Relaxed structures from a DFT study of gaseous ZrCp(OH); name: (cyclopentadienyl)(hydroxo)zirconium

They can include metastable forms and fragments. An ion may have rearranged or come apart. Learned potentials proposed many of the starting structures.

The neutral form of ZrCp(OH) (5 C, 6 H, 1 O and 1 Zr atoms, triplet), relaxed in ωB97X-D3(BJ):
13
pbc="F F F"
Zr 1.139 -0.592 0.301
C -1.021 0.472 0.991
C -1.409 -0.623 0.181
C -0.927 -0.401 -1.13
C -0.236 0.842 -1.143
C -0.294 1.387 0.176
H -1.259 0.601 2.047
H -1.97 -1.497 0.515
H -1.071 -1.064 -1.984
H 0.207 1.319 -2.017
H 0.09 2.358 0.488
O 2.931 -1.254 0.695
H 3.821 -1.546 0.88

The cation of ZrCp(OH) (5 C, 6 H, 1 O and 1 Zr atoms, charge +1, doublet), relaxed in ωB97X-D3(BJ):
13
pbc="F F F"
Zr 0.881 0.116 -0.922
C -1.372 0.29 -0.132
C -0.537 1.044 0.753
C 0.299 0.121 1.455
C -0.024 -1.188 1.011
C -1.046 -1.09 0.033
H -2.165 0.691 -0.767
H -0.577 2.124 0.911
H 1.027 0.374 2.228
H 0.437 -2.114 1.363
H -1.519 -1.927 -0.485
O 2.003 0.661 -2.363
H 2.594 0.896 -3.083

The anion of ZrCp(OH) (5 C, 6 H, 1 O and 1 Zr atoms, charge -1, quartet), relaxed in ωB97X-D3(BJ):
13
pbc="F F F"
Zr 1.053 -0.736 0.254
C -0.996 0.408 1.012
C -1.456 -0.637 0.156
C -0.978 -0.38 -1.161
C -0.218 0.83 -1.128
C -0.232 1.32 0.217
H -1.219 0.512 2.074
H -2.065 -1.488 0.459
H -1.168 -0.993 -2.042
H 0.255 1.313 -1.984
H 0.234 2.243 0.569
O 3.006 -0.936 0.696
H 3.785 -1.456 0.879
